Relaxed structures: Na2MoF6

In Na2MoF6, a fraction x of the F atoms was replaced by Cl. Every composition used one cell of 9 atoms with 6 of these sites, and the atoms and the lattice relaxed.

Na2MoF6 (P-31m), spin-polarized, relaxed in r2SCAN (VASP):
{"group": "P-31m", "cell": {"a": 5.423, "c": 4.683}, "sites": [["F", "6k", 0, 0.299, 0.2609], ["Mo", "1b", 0, 0, 0.5], ["Na", "2c", "1/3", "2/3", 0]]}

Na2MoCl2F4 (C2/m), spin-polarized, relaxed in PBEsol (GPAW):
{"group": "C2/m", "cell": {"a": 7.878, "b": 9.21, "c": 6.012, "beta": 129.55}, "sites": [["Cl", "4i", 0.1639, 0, 0.4247], ["F", "8j", 0.1211, 0.3515, 0.7929], ["Mo", "2d", 0, 0.5, 0.5], ["Na", "4g", 0, 0.2228, 0]]}

Na2MoCl4F2 (C2/m), spin-polarized, unstable to distortion according to a learned potential, relaxed in PBEsol (GPAW):
{"group": "C2/m", "cell": {"a": 5.822, "b": 11.646, "c": 5.499, "beta": 102.73}, "sites": [["Cl", "8j", 0.1662, 0.1447, 0.2908], ["F", "4i", 0.2171, 0.5, 0.2299], ["Mo", "2c", 0, 0, 0.5], ["Na", "4g", 0, 0.3564, 0]]}

Na2MoCl5F (Cm), spin-polarized, unstable to distortion according to a learned potential, relaxed in PBEsol (GPAW):
{"group": "Cm", "cell": {"a": 6.088, "b": 11.853, "c": 5.626, "beta": 95.44}, "sites": [["Cl", "2a", 0.3029, 0, 0.7459], ["Cl", "4b", 0.1352, 0.1423, 0.2486], ["Cl", "4b", 0.3205, 0.3558, 0.696], ["F", "2a", 0.2177, 0.5, 0.2499], ["Mo", "2a", 0.4824, 0.5, 0.4858], ["Na", "4b", 0.0427, 0.3521, 0.0646]]}

Na2MoCl6 (P-31m), spin-polarized, relaxed in PBEsol (GPAW):
{"group": "P-31m", "cell": {"a": 6.574, "c": 5.758}, "sites": [["Cl", "6k", 0, 0.2969, 0.2669], ["Mo", "1b", 0, 0, 0.5], ["Na", "2c", "1/3", "2/3", 0]]}
